Relaxed structures from a DFT study of CH2N adsorbed on Si-terminated MnP-type RhSi(011) (axes b < a < c)

They can include metastable forms and reference structures, such as a clean host or a free molecule. Learned potentials proposed many of the starting structures, and made any amorphous part.

A slab (CH2NRh48Si48), relaxed in rev-vdW-DF2 with the first 48 atoms held:
100
Lattice="13.2151 0 0 -5.5688 11.9845 0 0 0 25" pbc="T T F"
Si 12.645 1.027 6
Si 5.431 1.414 6
Si 7.949 4.023 6
Si 0.735 4.41 6
Si 3.253 7.019 6
Si 9.255 7.406 6
Si -1.443 10.016 6
Si 4.559 10.403 6
Rh 10.353 0.718 6.726
Rh 1.421 2.201 6.726
Rh 5.657 3.714 6.726
Rh 9.94 5.197 6.726
Rh 0.961 6.71 6.726
Rh 5.244 8.194 6.726
Rh -3.735 9.707 6.726
Rh 0.548 11.19 6.726
Rh 3.475 0.243 6.992
Rh 7.711 1.756 6.992
Rh -1.221 3.239 6.992
Rh 3.015 4.752 6.992
Rh 7.298 6.235 6.992
Rh -1.681 7.748 6.992
Rh 2.602 9.231 6.992
Rh 6.838 10.744 6.992
Si 3.701 2.543 7.718
Si 9.702 2.93 7.718
Si -0.995 5.539 7.718
Si 5.006 5.926 7.718
Si 7.524 8.535 7.718
Si 0.31 8.922 7.718
Si 2.828 11.531 7.718
Si -4.386 11.918 7.718
Si 0.161 2.173 8.795
Si 6.162 2.559 8.795
Si 8.68 5.169 8.795
Si 1.466 5.556 8.795
Si 3.984 8.165 8.795
Si -3.23 8.552 8.795
Si -0.712 11.161 8.795
Si 5.289 11.548 8.795
Rh 6.848 0.35 9.521
Rh 11.084 1.863 9.521
Rh 2.152 3.346 9.521
Rh 6.388 4.859 9.521
Rh -2.544 6.343 9.521
Rh 1.692 7.856 9.521
Rh 5.975 9.339 9.521
Rh -3.004 10.852 9.521
Rh 4.22 1.393 9.738
Rh 8.441 2.921 9.732
Rh -0.473 4.39 9.735
Rh 3.748 5.915 9.734
Rh -0.952 8.906 9.722
Rh 3.348 10.382 9.734
Rh 7.568 11.923 9.716
Rh 8.076 7.428 9.815
Si 9.122 0.709 10.475
Si 1.931 1.078 10.5
Si 4.425 3.703 10.484
Si 10.449 4.071 10.482
Si -0.263 6.696 10.475
Si 5.756 7.07 10.498
Si 8.254 9.743 10.467
Si 1.05 10.07 10.48
Si -2.401 9.797 11.625
Si 5.598 0.455 11.666
Si 11.704 0.779 11.656
Si 0.921 3.444 11.668
Si 7.003 3.787 11.668
Si 9.426 6.393 11.67
Si 2.309 6.777 11.663
Si 4.733 9.431 11.66
Rh -1.695 7.553 12.232
Rh 6.838 10.544 12.214
Rh 3.299 0.151 12.29
Rh 7.704 1.569 12.256
Rh -1.382 3.147 12.261
Rh 3.007 4.565 12.267
Rh 7.117 6.137 12.31
Rh 2.429 9.149 12.26
Rh 0.704 1.155 12.515
Rh 5.005 2.628 12.496
Rh 9.232 4.137 12.51
Rh 0.314 5.625 12.497
Rh 4.527 7.152 12.505
Rh 8.842 8.549 12.458
Rh -0.172 10.145 12.5
Rh 4.136 11.609 12.484
Si 9.935 1.924 13.04
Si -1.977 5.315 13.047
Si 0.529 7.935 13.027
Si 1.828 11.325 13.037
Si 2.705 2.328 13.065
Si 5.229 4.928 13.057
Si 6.518 8.342 13.07
Si -4.187 10.948 13.163
N -3.915 9.582 14.287
C -3.569 9.265 15.468
H -3.445 8.213 15.752
H -3.385 10.037 16.229

A slab (CH2NRh48Si48), relaxed in rev-vdW-DF2 with the first 48 atoms held:
100
Lattice="13.2151 0 0 -5.5688 11.9845 0 0 0 25" pbc="T T F"
Si 12.645 1.027 6
Si 5.431 1.414 6
Si 7.949 4.023 6
Si 0.735 4.41 6
Si 3.253 7.019 6
Si 9.255 7.406 6
Si -1.443 10.016 6
Si 4.559 10.403 6
Rh 10.353 0.718 6.726
Rh 1.421 2.201 6.726
Rh 5.657 3.714 6.726
Rh 9.94 5.197 6.726
Rh 0.961 6.71 6.726
Rh 5.244 8.194 6.726
Rh -3.735 9.707 6.726
Rh 0.548 11.19 6.726
Rh 3.475 0.243 6.992
Rh 7.711 1.756 6.992
Rh -1.221 3.239 6.992
Rh 3.015 4.752 6.992
Rh 7.298 6.235 6.992
Rh -1.681 7.748 6.992
Rh 2.602 9.231 6.992
Rh 6.838 10.744 6.992
Si 3.701 2.543 7.718
Si 9.702 2.93 7.718
Si -0.995 5.539 7.718
Si 5.006 5.926 7.718
Si 7.524 8.535 7.718
Si 0.31 8.922 7.718
Si 2.828 11.531 7.718
Si -4.386 11.918 7.718
Si 0.161 2.173 8.795
Si 6.162 2.559 8.795
Si 8.68 5.169 8.795
Si 1.466 5.556 8.795
Si 3.984 8.165 8.795
Si -3.23 8.552 8.795
Si -0.712 11.161 8.795
Si 5.289 11.548 8.795
Rh 6.848 0.35 9.521
Rh 11.084 1.863 9.521
Rh 2.152 3.346 9.521
Rh 6.388 4.859 9.521
Rh -2.544 6.343 9.521
Rh 1.692 7.856 9.521
Rh 5.975 9.339 9.521
Rh -3.004 10.852 9.521
Rh 4.222 1.395 9.732
Rh 8.44 2.921 9.73
Rh -0.472 4.391 9.73
Rh 3.744 5.916 9.729
Rh 8.049 7.383 9.721
Rh -0.951 8.914 9.73
Rh 3.356 10.383 9.729
Rh 7.567 11.91 9.711
Si 9.126 0.707 10.477
Si 1.925 1.08 10.487
Si 4.431 3.705 10.489
Si 10.45 4.078 10.48
Si -0.268 6.7 10.479
Si 5.761 7.084 10.483
Si 8.25 9.694 10.468
Si 1.06 10.073 10.477
Si 5.61 0.472 11.666
Si 11.716 0.798 11.657
Si 0.925 3.461 11.668
Si 7.009 3.805 11.669
Si 9.43 6.454 11.663
Si 2.311 6.782 11.662
Si 4.785 9.424 11.703
Si -2.393 9.785 11.675
Rh 7.126 6.175 12.244
Rh 6.847 10.582 12.196
Rh 3.31 0.164 12.264
Rh 7.715 1.583 12.252
Rh -1.377 3.168 12.263
Rh 3.019 4.572 12.267
Rh -1.683 7.573 12.251
Rh 2.448 9.159 12.251
Rh 0.722 1.172 12.51
Rh 5.026 2.65 12.511
Rh 9.239 4.163 12.498
Rh 0.32 5.641 12.502
Rh 4.527 7.153 12.455
Rh 8.818 8.617 12.467
Rh -0.156 10.158 12.493
Rh 4.148 11.621 12.492
Si 9.943 1.943 13.037
Si 2.72 2.342 13.047
Si -1.984 5.344 13.04
Si 0.549 7.949 13.035
Si 1.846 11.334 13.027
Si 5.251 4.97 13.066
Si -4.181 10.918 13.056
Si 6.536 8.339 13.289
N 6.36 8.502 15.005
H 4.787 9.831 15.38
C 5.592 9.169 15.759
H 5.704 9.114 16.855

A slab (CH2NRh48Si48), relaxed in rev-vdW-DF2 with the first 48 atoms held:
100
Lattice="13.2151 0 0 -5.5688 11.9845 0 0 0 25" pbc="T T F"
Si 12.645 1.027 6
Si 5.431 1.414 6
Si 7.949 4.023 6
Si 0.735 4.41 6
Si 3.253 7.019 6
Si 9.255 7.406 6
Si -1.443 10.016 6
Si 4.559 10.403 6
Rh 10.353 0.718 6.726
Rh 1.421 2.201 6.726
Rh 5.657 3.714 6.726
Rh 9.94 5.197 6.726
Rh 0.961 6.71 6.726
Rh 5.244 8.194 6.726
Rh -3.735 9.707 6.726
Rh 0.548 11.19 6.726
Rh 3.475 0.243 6.992
Rh 7.711 1.756 6.992
Rh -1.221 3.239 6.992
Rh 3.015 4.752 6.992
Rh 7.298 6.235 6.992
Rh -1.681 7.748 6.992
Rh 2.602 9.231 6.992
Rh 6.838 10.744 6.992
Si 3.701 2.543 7.718
Si 9.702 2.93 7.718
Si -0.995 5.539 7.718
Si 5.006 5.926 7.718
Si 7.524 8.535 7.718
Si 0.31 8.922 7.718
Si 2.828 11.531 7.718
Si -4.386 11.918 7.718
Si 0.161 2.173 8.795
Si 6.162 2.559 8.795
Si 8.68 5.169 8.795
Si 1.466 5.556 8.795
Si 3.984 8.165 8.795
Si -3.23 8.552 8.795
Si -0.712 11.161 8.795
Si 5.289 11.548 8.795
Rh 6.848 0.35 9.521
Rh 11.084 1.863 9.521
Rh 2.152 3.346 9.521
Rh 6.388 4.859 9.521
Rh -2.544 6.343 9.521
Rh 1.692 7.856 9.521
Rh 5.975 9.339 9.521
Rh -3.004 10.852 9.521
Rh 4.225 1.395 9.73
Rh 8.436 2.92 9.721
Rh -0.471 4.39 9.711
Rh 3.744 5.917 9.73
Rh 8.048 7.388 9.73
Rh -0.95 8.911 9.732
Rh 3.351 10.383 9.729
Rh 7.566 11.913 9.73
Si 9.129 0.72 10.482
Si 1.927 1.084 10.477
Si 4.427 3.705 10.48
Si 10.448 4.076 10.468
Si -0.268 6.695 10.486
Si 5.753 7.074 10.479
Si 8.251 9.7 10.477
Si 1.056 10.074 10.489
Si 5.629 0.469 11.669
Si 11.662 0.82 11.703
Si 0.918 3.47 11.658
Si 7.011 3.781 11.662
Si 9.446 6.447 11.675
Si 2.312 6.792 11.668
Si 4.74 9.447 11.661
Si -2.372 9.781 11.666
Rh 7.729 1.573 12.243
Rh -1.373 3.177 12.198
Rh 3.317 0.173 12.251
Rh 3.017 4.58 12.262
Rh 7.14 6.159 12.251
Rh -1.683 7.565 12.264
Rh 2.437 9.158 12.267
Rh 6.838 10.574 12.251
Rh 0.708 1.169 12.492
Rh 5.015 2.642 12.498
Rh 9.23 4.138 12.467
Rh 0.322 5.643 12.51
Rh 4.544 7.161 12.502
Rh 8.841 8.633 12.493
Rh -0.152 10.169 12.51
Rh 4.142 11.613 12.454
Si 2.705 2.345 13.037
Si 5.246 4.947 13.04
Si 0.541 7.947 13.047
Si 6.541 8.341 13.035
Si -4.151 10.944 13.027
Si -1.988 5.304 13.056
Si 1.857 11.35 13.065
Si 9.94 1.95 13.288
N 10.153 1.854 15.005
H 11.992 0.936 15.398
C 11.061 1.412 15.768
H 10.955 1.491 16.863

A slab (CH2NRh48Si48), relaxed in rev-vdW-DF2 with the first 48 atoms held:
100
Lattice="13.2151 0 0 -5.5688 11.9845 0 0 0 25" pbc="T T F"
Si 12.645 1.027 6
Si 5.431 1.414 6
Si 7.949 4.023 6
Si 0.735 4.41 6
Si 3.253 7.019 6
Si 9.255 7.406 6
Si -1.443 10.016 6
Si 4.559 10.403 6
Rh 10.353 0.718 6.726
Rh 1.421 2.201 6.726
Rh 5.657 3.714 6.726
Rh 9.94 5.197 6.726
Rh 0.961 6.71 6.726
Rh 5.244 8.194 6.726
Rh -3.735 9.707 6.726
Rh 0.548 11.19 6.726
Rh 3.475 0.243 6.992
Rh 7.711 1.756 6.992
Rh -1.221 3.239 6.992
Rh 3.015 4.752 6.992
Rh 7.298 6.235 6.992
Rh -1.681 7.748 6.992
Rh 2.602 9.231 6.992
Rh 6.838 10.744 6.992
Si 3.701 2.543 7.718
Si 9.702 2.93 7.718
Si -0.995 5.539 7.718
Si 5.006 5.926 7.718
Si 7.524 8.535 7.718
Si 0.31 8.922 7.718
Si 2.828 11.531 7.718
Si -4.386 11.918 7.718
Si 0.161 2.173 8.795
Si 6.162 2.559 8.795
Si 8.68 5.169 8.795
Si 1.466 5.556 8.795
Si 3.984 8.165 8.795
Si -3.23 8.552 8.795
Si -0.712 11.161 8.795
Si 5.289 11.548 8.795
Rh 6.848 0.35 9.521
Rh 11.084 1.863 9.521
Rh 2.152 3.346 9.521
Rh 6.388 4.859 9.521
Rh -2.544 6.343 9.521
Rh 1.692 7.856 9.521
Rh 5.975 9.339 9.521
Rh -3.004 10.852 9.521
Rh 4.225 1.395 9.73
Rh 8.436 2.92 9.721
Rh -0.471 4.39 9.711
Rh 3.744 5.916 9.73
Rh 8.048 7.388 9.73
Rh -0.95 8.911 9.732
Rh 3.351 10.383 9.729
Rh 7.566 11.913 9.73
Si 9.129 0.72 10.482
Si 1.928 1.084 10.477
Si 4.427 3.705 10.48
Si 10.447 4.076 10.468
Si -0.268 6.695 10.487
Si 5.753 7.074 10.479
Si 8.251 9.7 10.477
Si 1.056 10.074 10.489
Si 5.63 0.469 11.669
Si 11.662 0.82 11.703
Si 0.919 3.471 11.657
Si 7.012 3.781 11.663
Si 9.446 6.447 11.675
Si 2.312 6.792 11.668
Si 4.74 9.447 11.661
Si -2.372 9.781 11.666
Rh 7.729 1.574 12.245
Rh -1.372 3.177 12.197
Rh 3.317 0.173 12.252
Rh 3.017 4.58 12.262
Rh 7.141 6.159 12.251
Rh -1.683 7.565 12.263
Rh 2.437 9.158 12.267
Rh 6.838 10.574 12.251
Rh 0.709 1.169 12.492
Rh 5.015 2.642 12.498
Rh 9.231 4.138 12.468
Rh 0.322 5.643 12.51
Rh 4.544 7.161 12.502
Rh 8.841 8.634 12.493
Rh -0.151 10.169 12.51
Rh 4.143 11.613 12.453
Si 2.705 2.345 13.037
Si 5.246 4.947 13.04
Si 0.541 7.947 13.047
Si 6.541 8.341 13.035
Si -4.151 10.945 13.027
Si -1.988 5.304 13.056
Si 1.858 11.35 13.065
Si 9.941 1.949 13.288
N 10.168 1.847 15.003
H 12.023 0.947 15.363
C 11.092 1.411 15.75
H 11.002 1.48 16.847
